Relaxed surfaces of Ga2SiTe (I-42d)

Miller indices refer to the conventional cell with roughly a = 6.0 Å, c = 12.0 Å. A slab's termination, or an adsorbate's site, needn't be the most stable one. Unless it was free, the lattice is the bulk crystal's, which may come from another functional.

A (001) slab with Ga4Te2 beyond the crystal's formula (Ga10Si3Te5), relaxed in r2SCAN+rVV10:
18
Lattice="5.8824 0 0 0 5.8824 0 0 0 28.9924" pbc="T T F"
Te 2.579 0.412 8.462
Ga 0.709 2.316 9.07
Ga 4.445 1.6 9.991
Ga 1.77 4.3 10.04
Si 3.156 2.946 11.518
Te 0.049 5.761 11.582
Ga 1.904 1.437 12.927
Ga 4.242 4.315 13.128
Te 0.222 2.93 14.491
Si 3.039 5.867 14.49
Ga 4.603 1.166 15.853
Ga 1.603 4.71 16.056
Te 3.197 2.889 17.395
Si 0.072 0.058 17.465
Ga 1.433 1.402 18.938
Ga 4.602 4.6 18.985
Ga 0.714 3.539 19.904
Te 2.593 5.428 20.518

A (001) slab with Ga10Te4 beyond the crystal's formula (Ga18Si4Te8), relaxed in r2SCAN+rVV10:
30
Lattice="5.8824 0 0 0 11.7648 0 0 0 26.0459" pbc="T T F"
Ga 4.88 4.919 8.211
Ga 0.639 6.741 8.191
Te 2.92 3.006 8.465
Te 3.382 9.183 8.499
Ga 5.207 11.053 9.158
Ga 1.315 4.798 9.905
Ga 4.493 7.081 9.974
Ga 1.572 10.422 10.041
Ga 4.127 1.349 10.108
Si 2.899 5.893 11.423
Te 5.833 2.918 11.461
Te 0.026 8.794 11.635
Si 2.82 11.738 11.617
Ga 4.065 4.417 12.936
Ga 1.615 1.471 13.023
Ga 1.893 7.353 13.023
Ga 4.065 10.289 13.11
Si 2.82 2.968 14.429
Te 0.026 5.912 14.41
Te 5.833 0.023 14.585
Si 2.899 8.813 14.623
Ga 4.127 1.592 15.938
Ga 1.572 4.284 16.005
Ga 4.493 7.625 16.072
Ga 1.315 9.908 16.141
Ga 5.207 3.653 16.888
Te 3.382 5.523 17.546
Te 2.92 11.7 17.581
Ga 4.88 9.787 17.835
Ga 0.639 7.964 17.855

A (001) slab with Ga10Te4 beyond the crystal's formula (Ga18Si4Te8), relaxed in r2SCAN+rVV10:
30
Lattice="5.8824 0 0 0 11.7648 0 0 0 26.0459" pbc="T T F"
Ga 0.659 6.76 8.238
Ga 4.92 4.912 8.305
Te 2.935 3.024 8.482
Te 3.405 9.202 8.48
Ga 5.231 11.061 9.138
Ga 1.32 4.761 9.943
Ga 4.466 7.095 9.966
Ga 1.576 10.415 10.035
Ga 4.131 1.324 10.098
Si 2.891 5.921 11.434
Te 5.816 2.909 11.479
Te 5.878 8.788 11.635
Si 2.816 11.736 11.618
Ga 4.049 4.418 12.929
Ga 1.619 1.471 13.023
Ga 1.822 7.353 13.023
Ga 4.049 10.288 13.117
Si 2.816 2.97 14.428
Te 5.878 5.918 14.411
Te 5.816 0.033 14.566
Si 2.891 8.785 14.612
Ga 4.131 1.617 15.948
Ga 1.576 4.291 16.011
Ga 4.466 7.611 16.08
Ga 1.32 9.945 16.103
Ga 5.231 3.645 16.908
Te 3.405 5.504 17.566
Te 2.935 11.682 17.564
Ga 4.92 9.794 17.741
Ga 0.659 7.946 17.807

A (001) slab with Ga4Te4 beyond the crystal's formula (Ga16Si6Te10), relaxed in r2SCAN+rVV10:
32
Lattice="5.8824 0 0 0 11.7648 0 0 0 28.9924" pbc="T T F"
Te 2.886 11.726 7.161
Ga 1.619 1.187 9.024
Ga 4.205 10.572 9.034
Te 2.831 3.278 10.005
Te 3.056 8.499 10.105
Si 5.85 0.004 10.228
Ga 4.284 1.379 11.544
Ga 1.155 5.043 11.574
Ga 4.855 6.744 11.635
Ga 1.534 10.425 11.575
Si 2.904 0.039 12.977
Te 5.858 2.994 13.016
Si 3.012 5.84 12.952
Te 0.081 8.777 13.118
Ga 1.717 1.471 14.496
Ga 4.062 4.336 14.509
Ga 2.014 7.353 14.496
Ga 4.062 10.37 14.483
Te 0.081 5.929 15.874
Si 2.904 2.902 16.016
Si 3.012 8.866 16.04
Te 5.858 11.711 15.976
Ga 4.284 1.562 17.448
Ga 1.534 4.281 17.418
Ga 4.855 7.962 17.358
Ga 1.155 9.663 17.418
Si 5.85 2.937 18.764
Te 3.056 6.207 18.887
Te 2.831 11.428 18.987
Ga 1.619 1.754 19.968
Ga 4.205 4.134 19.958
Te 2.886 2.98 21.832

A (001) slab with SiTe3 beyond the crystal's formula (Ga14Si8Te10, net moment 2 μB), relaxed in r2SCAN+rVV10:
32
Lattice="5.8824 0 0 0 11.7648 0 0 0 28.9924" pbc="T T F"
Te 4.865 11.159 8.492
Ga 0.922 0.949 9.363
Te 0.812 8.212 10.004
Si 3.063 0.105 10.124
Te 5.682 3.206 10.052
Si 2.638 6.38 10.307
Ga 4.613 7.117 11.514
Ga 1.746 10.327 11.473
Ga 4.492 1.31 11.633
Ga 1.465 4.69 11.573
Si 0.215 11.689 12.863
Te 2.988 3.007 13.039
Si 0.06 5.915 13.09
Te 3.216 8.815 13.14
Ga 1.284 1.418 14.444
Ga 4.768 4.412 14.496
Ga 1.284 7.406 14.549
Ga 5.006 10.294 14.496
Te 3.216 0.008 15.852
Si 0.06 2.909 15.903
Te 2.988 5.817 15.953
Si 0.215 8.899 16.129
Ga 1.465 4.134 17.419
Ga 4.492 7.514 17.36
Ga 4.613 1.706 17.479
Ga 1.746 10.261 17.519
Si 2.638 2.443 18.685
Te 5.682 5.617 18.94
Si 3.063 8.719 18.869
Te 0.812 0.611 18.988
Ga 0.922 7.875 19.63
Te 4.865 9.429 20.5
